Relaxed structures: amorphous Si63Y25Al12 oxide

A learned potential made each cell by melting and quenching, and DFT then relaxed it at 0 K.

A cell of the glass, with its volume free (Al5O65Si22Y9), relaxed in r2SCAN+rVV10:
101
Lattice="11.1249 0 0 0 11.1249 0 0 0 11.1249" pbc="T T T"
O 1.768 10.545 0.051
Al 4.772 1.793 0.181
O 2.399 3.701 0.24
Si 7.473 11.015 0.197
Si 3.856 4.502 0.352
O 9.021 7.368 0.368
Si 10.369 8.261 0.494
Si 0.87 3.546 0.791
Si 7.752 6.421 0.853
O 0.247 2.045 1.041
Si 2.115 7.504 1.09
O 0.467 7.515 1.152
O 10.102 9.71 1.299
O 2.405 5.969 1.634
O 4.625 4.58 1.737
O 8.233 5.135 1.698
O 4.243 1.724 1.811
Y 3.363 10.619 1.77
O 7.788 10.774 1.765
O 6.862 7.335 1.877
O 2.841 8.557 1.993
O 0.853 4.033 2.367
Si 9.015 10.018 2.484
O 5.214 10.31 2.803
Si 1.879 5.203 2.991
O 1.999 0.095 3.199
O 8.636 8.66 3.237
Si 8.137 4.861 3.302
Y 10.585 2.445 3.364
Y 4.583 3.215 3.382
Si 7.329 7.677 3.405
O 9.643 11.111 3.544
O 6.885 3.847 3.639
O 9.487 4.214 3.837
O 0.902 6.19 3.802
O 2.903 4.436 3.914
O 7.864 6.298 4.08
Si 5.824 9.994 4.208
O 6.225 8.401 4.323
O 7.24 10.77 4.516
Si 2.013 0.655 4.668
Si 8.628 0.333 4.826
O 0.637 1.511 4.838
O 8.61 1.941 4.798
O 3.391 1.525 5.018
Al 7.253 3.01 5.173
O 5.799 2.036 5.267
Si 0.748 6.429 5.39
O 4.869 10.507 5.442
O 10.651 7.379 5.722
Si 4.701 0.991 5.911
O 2.245 6.882 5.929
O 1.918 10.702 5.9
O 5.008 5.584 6.045
O 0.315 5.052 6.239
O 7.463 4.328 6.299
O 9.226 11.008 6.252
Al 3.441 5.777 6.78
Y 9.267 6.107 6.836
O 2.698 4.25 7.019
Si 6.305 5.319 6.967
Y 2.527 8.882 6.969
Y 0.247 0.544 7.057
O 0.459 2.59 7.11
Si 1.145 3.999 7.263
O 7.16 6.682 7.251
O 4.703 0.935 7.489
O 0.602 9.201 7.725
O 6.961 9.779 7.827
Al 8.292 10.865 7.777
O 3.423 6.968 8.157
O 9.324 7.961 8.226
O 7.832 1.31 8.403
O 5.815 4.738 8.371
Si 10.429 9.029 8.626
O 9.818 10.585 8.681
O 0.82 4.455 8.799
O 9.422 5.123 8.787
O 3.165 9.97 8.776
Y 5.334 10.651 8.999
O 1.221 0.69 9.085
Y 7.228 7.892 9.107
O 9.993 2.589 9.486
Si 10.507 4.211 9.504
Si 8.42 2.125 9.67
Si 3.833 7.18 9.738
O 5.086 8.22 9.692
Si 2.457 11.034 9.784
Al 6.264 4.441 9.986
O 7.521 3.279 10.24
O 10.815 8.876 10.2
O 3.74 0.765 10.31
O 4.176 5.734 10.446
O 7.471 9.7 10.443
O 6.97 6.001 10.633
O 2.545 7.634 10.633
O 4.894 3.42 10.652
Y 10.931 0.381 10.762
O 8.679 0.954 10.872
O 6.116 0.692 10.982
O 10.91 4.424 11.086

A cell of the glass, with its volume free (Al3O64Si23Y9), relaxed in r2SCAN+rVV10:
99
Lattice="11.2302 0 0 0 11.2302 0 0 0 11.2302" pbc="T T T"
O 9.007 5.379 0.122
O 1.225 7.697 0.056
Si 2.691 8.292 0.283
Si 5.252 6.819 0.375
O 10.982 1.951 0.479
O 9.829 9.189 0.571
Si 5.581 2.438 0.953
O 3.789 7.273 1.024
Si 6.012 10.847 0.953
O 7.475 10.062 1.081
O 6.504 3.682 1.39
O 2.391 9.488 1.377
O 6.326 1.113 1.466
O 4.087 2.6 1.6
Si 9.558 5.624 1.631
O 11.209 5.729 1.571
O 6.121 6.249 1.614
Y 0.08 8.257 1.9
O 4.863 10.245 1.915
O 2.106 4.363 2.051
O 9.186 7.07 2.223
Si 6.09 4.837 2.415
O 9.243 4.352 2.546
Si 3.357 10.186 2.547
Si 3.382 3.6 2.673
O 4.517 4.808 2.847
Si 1.168 5.494 2.752
O 1.76 6.968 2.906
Y 8.08 8.799 3.032
O 2.655 0.186 3.243
Y 4.419 7.23 3.54
O 7.005 4.937 3.699
O 6.319 8.152 3.682
O 10.462 9.221 3.662
O 3.438 9.118 3.788
Si 8.524 4.368 3.999
O 3.046 3.002 4.1
O 0.65 4.936 4.184
O 8.425 2.793 4.444
O 5.807 2.506 4.472
O 9.092 5.349 5.085
Si 10.347 9.909 5.119
O 8.774 10.427 5.088
Al 4.24 2.41 5.182
Y 2.361 10.424 5.215
O 4.221 6.169 5.347
Si 7.133 2.46 5.374
O 0.221 11.054 5.426
Si 0.625 4.907 5.816
O 3.882 0.858 5.891
O 7.084 0.988 6.073
O 1.793 8.309 6.115
O 10.421 8.785 6.311
O 11.094 3.631 6.398
Si 3.763 5.116 6.428
O 11.126 6.273 6.407
O 4.397 3.611 6.511
O 2.139 5.016 6.47
Si 8.171 11.094 6.506
O 7.233 3.53 6.63
Si 0.39 7.797 6.782
Y 11.176 1.581 7.048
Y 8.657 5.438 7.161
O 9.337 0.558 7.324
O 7.417 9.912 7.256
Si 3.437 0.542 7.447
O 3.389 10.149 7.415
O 1.937 1.085 7.552
O 7.947 7.331 7.801
O 4.342 5.82 7.852
Y 3.076 8.069 7.978
Y 5.929 3.172 8.327
Si 7.298 8.69 8.308
O 0.763 7.73 8.358
O 4.424 1.289 8.495
O 5.651 8.61 8.517
O 9.889 5.009 8.999
O 3.753 3.756 9.216
O 7.371 4.582 9.165
O 10.999 1.802 9.364
Si 3.852 5.339 9.369
O 2.599 6.283 9.543
O 7.997 9.249 9.727
Al 3.742 2.129 9.911
Y 0.478 6.047 9.94
Si 8.741 4.451 10.017
Al 5.175 9.247 10.051
O 3.427 8.86 10.163
O 8.791 2.861 10.418
O 0.991 4.02 10.39
O 4.978 5.673 10.494
Si 9.834 1.63 10.573
O 2.258 1.658 10.595
O 5.365 2.394 10.593
Si 0.864 2.451 10.563
O 9.025 0.257 10.671
O 5.518 10.817 10.661
Si 8.645 9.934 11.048
O 5.958 8.134 11.128

A cell of the glass, with its volume free (Al5O65Si22Y9), relaxed in r2SCAN+rVV10:
101
Lattice="11.1487 0 0 0 11.1487 0 0 0 11.1487" pbc="T T T"
O 8.031 7.821 0.139
Si 1.21 0.016 0.339
O 7.722 5.014 0.427
O 4.045 5.11 0.363
Si 5.681 11.114 0.422
Y 8.759 10 0.475
O 2.602 10.329 0.456
Y 8.241 2.53 0.607
O 7.218 0.405 0.669
O 1.154 1.537 0.743
Al 6.285 8.132 0.734
O 10.293 3.614 0.813
O 1.163 5.318 0.886
Si 10.724 5.209 0.976
O 0.011 10.301 1.138
Y 5.833 4.951 1.58
Al 11.059 2.288 1.674
Y 2.691 6.379 1.744
O 4.832 0.13 1.839
O 6.511 2.912 1.917
O 7.06 9.23 1.966
Al 3.352 10.332 2.058
O 9.579 1.442 2.177
O 5.504 7.095 2.184
O 0.631 8.054 2.351
O 10.253 5.68 2.451
O 9.333 9.182 2.462
Si 10.929 9.395 2.515
O 3.708 8.757 2.625
O 3.916 4.723 2.924
O 2.171 0.013 2.978
Y 5.757 1.553 3.298
O 0.653 2.309 3.254
Si 4.896 7.985 3.436
Al 0.004 6.731 3.461
Si 7.678 8.821 3.452
O 3.35 2.138 3.589
Si 1.881 1.366 3.792
O 8.141 7.268 3.808
O 1.688 6.311 3.898
O 11.099 10.149 4.005
Si 3.703 3.681 4.101
O 6.089 8.751 4.146
O 7.558 1.072 4.302
Y 9.893 1.102 4.344
O 4.065 7.137 4.542
O 8.172 9.853 4.642
O 5.229 3.297 4.683
O 10.675 7.701 4.829
O 6.836 5.265 4.854
O 9.512 5.27 4.99
Si 8.154 6.224 5.03
Si 2.513 7.212 5.019
O 1.941 8.743 5.067
Si 0.341 9.031 5.207
O 1.265 1.081 5.264
O 2.677 3.923 5.262
Si 7.387 11.048 5.457
O 9.666 2.708 5.819
Si 6.118 4.142 5.812
O 5.782 11.031 5.839
Si 10.052 4.234 6.13
O 0.464 4.179 6.473
Al 2.014 4.906 6.519
O 2.32 6.568 6.467
O 8.092 6.831 6.54
O 8.419 0.277 6.615
O 7.102 3.217 6.602
O 11.069 9.543 6.665
O 4.999 4.756 6.807
O 3.608 1.149 6.997
Y 1.654 1.988 7.126
Si 4.867 0.165 7.232
O 9.377 4.76 7.544
Y 8.459 2.072 7.739
Si 8.942 6.336 7.842
O 2.688 3.983 7.875
O 10.201 7.34 8.004
O 4.404 10.013 8.04
O 6.016 1.023 8.101
O 10.779 1.305 8.1
Si 11.001 8.749 8.116
Si 4.226 4.427 8.196
O 1.31 8.587 8.71
O 4.18 5.857 8.93
O 10.089 9.82 9.021
O 4.88 3.274 9.104
O 8.061 6.263 9.172
Si 10.6 0.232 9.294
Si 5.8 1.986 9.395
Y 3.109 9.259 9.567
O 7.308 2.472 9.727
O 0.987 11.106 9.869
O 9.555 0.734 10.417
O 5.062 1.077 10.537
Si 4.319 6.311 10.461
Si 8.375 6.284 10.775
O 5.805 6.816 10.795
O 3.266 7.481 10.865
O 9.991 6.08 10.954
O 5.49 9.58 11.064

A cell of the glass, with its volume free (Al5O65Si22Y9), relaxed in r2SCAN+rVV10:
101
Lattice="11.0581 0 0 0 11.0581 0 0 0 11.0581" pbc="T T T"
Si 10.323 4.14 0.267
Al 4.786 4.573 0.319
O 6.801 9.644 0.273
Al 8.516 9.995 0.25
O 0.406 8.02 0.412
Si 5.993 8.285 0.404
O 8.301 0.724 0.452
O 9.85 2.71 0.795
O 4.698 2.906 0.849
O 1.69 1.71 0.863
O 0.117 4.804 1.45
Si 8.734 1.82 1.576
O 4.589 5.748 1.581
O 9.26 9.134 1.573
O 7.461 2.896 1.666
Si 10.612 8.348 1.819
O 5.879 7.992 2.08
O 5.292 0.833 2.385
Si 1.694 1.74 2.442
Si 4.694 2.282 2.358
O 7.01 5.562 2.647
Si 5.682 6.447 2.561
O 10.429 6.939 2.57
O 0.564 9.256 2.671
O 3.141 2.456 2.934
Si 0.187 5.57 2.861
O 3.276 9.123 2.855
O 9.112 1.317 3.016
Al 6.976 3.884 3.078
O 0.64 2.611 3.228
Y 5.254 9.924 3.242
O 1.894 0.322 3.272
O 1.733 5.67 3.294
Si 1.911 9.732 3.345
O 5.277 3.457 3.361
O 4.916 6.46 4.018
O 10.411 4.868 4.117
Y 3.15 4.398 4.154
Y 9.994 2.502 4.491
O 7.709 3.552 4.624
O 6.74 9.125 4.589
O 1.692 9.588 4.997
O 4.274 11.01 5.03
O 0.054 7.477 5.129
O 6.31 1.546 5.535
Al 10.561 5.919 5.515
O 10.931 0.779 5.573
Si 5.016 6.481 5.631
Y 2.184 0.77 5.658
O 1.885 3.061 5.657
O 8.684 10.486 5.834
Si 7.121 2.875 6.014
O 4.039 5.236 6.036
Si 0.831 8.566 5.971
Si 7.389 9.516 5.986
Si 5.331 0.416 6.16
O 4.452 7.866 6.242
O 6.468 6.186 6.265
O 8.642 2.42 6.525
O 9.134 5.909 6.5
Si 10.089 10.837 6.549
O 0.588 5.181 6.714
O 10.851 9.44 6.846
O 6.247 10.336 6.834
O 1.903 7.86 6.942
O 7.871 8.26 6.927
Si 1.231 3.71 6.996
Si 7.804 6.667 7.048
O 6.275 3.618 7.14
O 4.316 1.068 7.281
Si 3.415 7.962 7.49
O 1.647 0.152 7.6
O 10.899 2.979 7.566
Si 9.49 2.157 7.912
O 9.79 0.575 7.958
O 2.356 3.724 8.126
Y 4.507 4.559 8.164
O 3.548 9.408 8.21
Y 10.167 5.363 8.613
O 7.904 6.108 8.578
O 3.661 6.761 8.55
Si 2.351 10.387 8.759
Si 4.545 1.13 8.915
O 8.695 2.817 9.12
O 10.989 7.244 9.093
O 4.43 2.691 9.338
O 5.974 0.657 9.394
O 3.183 0.483 9.62
O 1.381 9.408 9.641
Si 10.998 8.606 9.963
O 9.678 9.499 10.045
O 0.305 4.062 10.077
Al 7.517 5.697 10.245
Y 2.288 2.914 10.254
O 6.188 4.529 10.274
Y 6.897 2.278 10.36
O 3.329 4.925 10.469
Y 2.806 7.099 10.61
O 9.107 5.093 10.74
O 6.871 7.057 10.972
O 4.461 8.251 10.959

A cell of the glass, with its volume free (Al3O64Si23Y9), relaxed in r2SCAN+rVV10:
99
Lattice="11.2044 0 0 0 11.2044 0 0 0 11.2044" pbc="T T T"
O 4.308 0.318 0.141
O 10.131 10.286 0.109
O 9.609 3.97 0.341
O 7.08 4.443 0.392
O 8.773 6.55 0.375
O 1.853 6.99 0.777
Si 8.49 5.057 0.882
O 0.556 2.905 0.961
O 4.849 9.066 0.976
Si 2.227 2.894 1.202
O 2.696 4.347 1.645
Si 10.06 9.696 1.636
O 10.896 8.283 1.703
Si 1.292 7.914 1.98
O 8.538 9.506 2.166
O 2.55 1.798 2.299
O 2.171 9.205 2.331
O 8.781 4.989 2.447
Y 9.926 3.016 2.609
O 10.786 10.64 2.79
Y 4.418 8.634 2.974
Y 1.904 0.083 3.219
O 1.226 6.906 3.238
O 8.876 1.216 3.289
O 0.264 4.255 3.426
O 4.33 6.378 3.506
O 6.479 8.192 3.496
Y 2.375 5.046 3.611
Y 10.321 6.247 3.582
Si 7.914 8.931 3.558
O 4.047 10.741 3.837
Si 10.088 0.465 3.994
O 0.107 1.569 4.022
O 8.881 7.755 4.172
O 6.817 5.428 4.683
Si 5.185 5.799 4.737
O 9.098 3.863 4.801
O 7.664 9.835 4.91
O 4.45 4.393 5.058
O 3.834 8.823 5.434
Si 3.652 10.423 5.379
O 0.026 5.822 5.466
O 2.115 10.966 5.454
O 9.961 10.994 5.457
Y 0.084 3.366 5.551
Si 7.909 4.569 5.582
O 2.148 3.856 5.675
Y 7.201 7.667 5.787
O 5.154 6.794 6.018
O 0.244 8.52 6.129
Si 3.594 3.849 6.346
Si 0.62 6.995 6.449
O 8.523 5.826 6.539
O 2.22 6.709 6.542
O 4.145 2.368 6.596
O 7.087 3.61 6.612
O 4.544 11.025 6.604
Al 3.559 7.785 6.84
Y 8.098 10.799 6.833
Y 0.502 10.549 6.879
O 0.268 1.633 7.051
Si 4.697 1.154 7.472
O 10.152 4.025 7.521
O 6.941 8.958 7.466
O 6.345 1.279 7.607
O 8.77 1.743 7.587
O 3.822 4.733 7.677
Si 9.694 5.559 7.747
Si 7.392 2.539 7.787
O 10.91 6.589 7.78
O 2.637 9.104 7.814
Al 10.359 2.344 8.139
O 4.564 7.251 8.419
O 9.549 10.523 8.498
O 4.008 1.243 8.914
Si 4.286 5.68 8.909
Al 5.994 8.438 8.867
O 8.881 5.787 9.125
O 0.592 9.821 9.229
O 7.38 3.183 9.251
Si 1.994 8.932 9.279
O 5.65 5.069 9.489
O 1.497 7.411 9.517
O 5.293 9.8 9.616
O 10.851 2.58 9.746
Si 10.22 9.742 9.738
O 9.68 8.229 9.821
O 7.071 7.562 9.861
O 3.202 5.599 10.097
Si 8.562 7.094 10.059
Si 6.329 3.858 10.297
Si 4.096 1.657 10.491
O 0.641 5.047 10.524
O 2.847 9.503 10.505
Si 1.784 6.218 10.566
O 5.323 2.691 10.73
O 2.752 2.436 10.919
Si 11.074 3.656 10.876
Si 4.383 9.931 10.939
